Relaxed structures: F-43m SiC(100) on I4/mmm Ba2PbO4(001)

2 cells of SiC(100) on 1 of Ba2PbO4(001), with [001] along [010]; the film is strained by −0.9% and −0.9% in the plane and +0.7% along its normal. The learned potential PET-MAD placed the film on the substrate, for up to three pairs of terminations. DFT then relaxed up to 6 Å on each side of the interface, with the rest of the substrate held and the rest of the film rigid, and the same atoms of each slab alone.

The interface (6 Ba, 18 C, 12 O, 3 Pb and 18 Si atoms), relaxed in r2SCAN+rVV10:
57
Lattice="4.3103 0 0 0 4.3103 0 0 0 53.76" pbc="T T F"
O 4.304 0.004 7.202
Ba 2.155 2.153 7.419
Pb 4.308 0.002 9.328
O 4.3 2.157 9.318
O 2.152 4.306 9.32
Ba 2.148 2.151 11.252
O 4.309 0.007 11.485
O 2.155 2.155 13.784
Ba 0 0 14.028
O 2.155 0 15.945
O 0 2.155 15.945
Pb 2.155 2.155 15.945
Ba 0 0 17.863
O 2.155 2.155 18.106
O 0.028 4.298 20.383
Ba 2.165 2.146 20.666
Pb 0.019 4.299 22.565
O 0.018 2.141 22.776
O 2.177 4.3 22.776
Ba 2.136 2.184 24.762
O 0.148 4.175 25.066
Si 4.255 0.068 26.65
C 0.908 1.272 27.494
C 3.05 3.415 27.494
Si 1.994 0.19 28.575
Si 4.133 2.329 28.575
C 3.056 1.268 29.694
C 0.912 3.412 29.683
Si 4.142 0.182 30.778
Si 1.983 2.341 30.786
C 0.904 1.262 31.879
C 3.062 3.421 31.879
Si 1.982 0.185 32.973
Si 4.138 2.34 32.973
C 3.06 1.263 34.069
C 0.905 3.418 34.069
Si 4.138 0.185 35.164
Si 1.982 2.34 35.164
C 0.905 1.263 36.259
C 3.06 3.418 36.259
Si 1.982 0.185 37.355
Si 4.138 2.34 37.355
C 3.06 1.263 38.45
C 0.905 3.418 38.45
Si 4.138 0.185 39.545
Si 1.982 2.34 39.545
C 0.914 1.253 40.637
C 3.048 3.429 40.637
Si 4.136 2.341 41.695
Si 1.982 0.185 41.766
C 3.114 1.32 42.834
C 0.847 3.363 42.832
Si 4.137 0.186 43.945
Si 1.98 2.343 43.944
C 1.37 0.798 44.893
C 2.592 3.885 44.892
Si 1.994 0.207 46.537

The strained slab of F-43m SiC(100) alone (18 C and 18 Si atoms), relaxed in r2SCAN+rVV10:
36
Lattice="4.3103 0 0 0 4.3103 0 0 0 33.6" pbc="T T F"
Si 4.161 0.165 6.505
C 0.441 0.751 8.171
C 3.576 3.886 8.171
Si 2.008 0.163 9.11
Si 4.163 2.318 9.109
C 3.027 1.3 10.225
C 0.99 3.336 10.225
Si 4.164 0.163 11.285
Si 2.009 2.318 11.365
C 0.921 1.229 12.42
C 3.098 3.406 12.421
Si 2.009 0.162 13.516
Si 4.165 2.317 13.516
C 3.087 1.24 14.612
C 0.932 3.395 14.612
Si 4.165 0.162 15.707
Si 2.009 2.317 15.707
C 0.932 1.24 16.802
C 3.087 3.395 16.802
Si 2.009 0.162 17.898
Si 4.165 2.317 17.898
C 3.087 1.24 18.993
C 0.932 3.395 18.993
Si 4.165 0.162 20.088
Si 2.009 2.317 20.088
C 0.941 1.23 21.18
C 3.075 3.406 21.18
Si 4.163 2.317 22.238
Si 2.008 0.162 22.308
C 3.141 1.297 23.376
C 0.874 3.34 23.375
Si 4.163 0.163 24.488
Si 2.007 2.32 24.487
C 1.396 0.775 25.436
C 2.619 3.862 25.435
Si 2.021 0.184 27.08

The interface (6 Ba, 18 C, 12 O, 3 Pb and 18 Si atoms), relaxed in r2SCAN+rVV10:
57
Lattice="4.3103 0 0 0 4.3103 0 0 0 53.76" pbc="T T F"
O 4.304 0.004 7.198
Ba 2.155 2.153 7.416
Pb 4.308 0.002 9.325
O 4.3 2.157 9.315
O 2.152 4.306 9.317
Ba 2.148 2.151 11.248
O 4.309 0.007 11.482
O 2.155 2.155 13.781
Ba 0 0 14.025
O 2.155 0 15.942
O 0 2.155 15.942
Pb 2.155 2.155 15.942
Ba 0 0 17.859
O 2.155 2.155 18.103
O 4.284 4.283 20.393
Ba 2.139 2.147 20.636
Pb 4.283 4.291 22.561
O 4.256 2.136 22.773
O 2.128 4.272 22.78
Ba 2.102 2.122 24.58
O 4.081 4.041 25.329
C 0.295 0.257 26.442
Si 3.555 1.45 27.587
Si 1.485 3.52 27.591
C 2.507 0.327 28.689
C 0.363 2.47 28.689
Si 1.427 1.391 29.785
Si 3.594 3.558 29.777
C 0.354 0.318 30.88
C 2.51 2.475 30.874
Si 3.585 1.397 31.972
Si 1.433 3.55 31.972
C 2.509 0.318 33.068
C 0.353 2.473 33.068
Si 1.431 1.396 34.163
Si 3.586 3.551 34.163
C 0.353 0.318 35.258
C 2.509 2.473 35.258
Si 3.586 1.396 36.354
Si 1.431 3.551 36.354
C 2.509 0.318 37.449
C 0.353 2.473 37.449
Si 1.431 1.396 38.544
Si 3.586 3.551 38.544
C 0.353 0.318 39.64
C 2.509 2.473 39.64
Si 3.585 1.395 40.727
Si 1.431 3.551 40.726
C 2.507 0.318 41.827
C 0.353 2.473 41.824
Si 1.423 1.401 42.913
Si 3.592 3.544 42.91
C 0.351 0.316 44.019
C 2.509 2.475 44.017
Si 3.403 1.215 45.077
Si 1.603 3.723 45.083
C 2.486 0.338 46.241

The strained slab of F-43m SiC(100) alone (18 C and 18 Si atoms), relaxed in r2SCAN+rVV10:
36
Lattice="4.3103 0 0 0 4.3103 0 0 0 33.6" pbc="T T F"
C 0.623 0.607 7.007
Si 3.659 1.205 8.049
Si 1.222 3.643 8.049
C 2.465 0.245 9.134
C 0.261 2.449 9.134
Si 1.368 1.352 10.207
Si 3.515 3.498 10.249
C 0.292 0.275 11.32
C 2.436 2.42 11.328
Si 3.521 1.345 12.419
Si 1.362 3.504 12.419
C 2.442 0.27 13.514
C 0.286 2.425 13.514
Si 1.364 1.347 14.609
Si 3.519 3.503 14.609
C 0.286 0.27 15.704
C 2.442 2.425 15.704
Si 3.519 1.347 16.8
Si 1.364 3.503 16.8
C 2.442 0.27 17.895
C 0.286 2.425 17.895
Si 1.364 1.347 18.99
Si 3.519 3.503 18.99
C 0.286 0.27 20.085
C 2.442 2.425 20.085
Si 3.519 1.346 21.173
Si 1.364 3.503 21.172
C 2.44 0.269 22.273
C 0.286 2.425 22.27
Si 1.356 1.353 23.358
Si 3.525 3.496 23.356
C 0.284 0.267 24.464
C 2.442 2.427 24.463
Si 3.337 1.166 25.523
Si 1.537 3.674 25.529
C 2.419 0.289 26.687
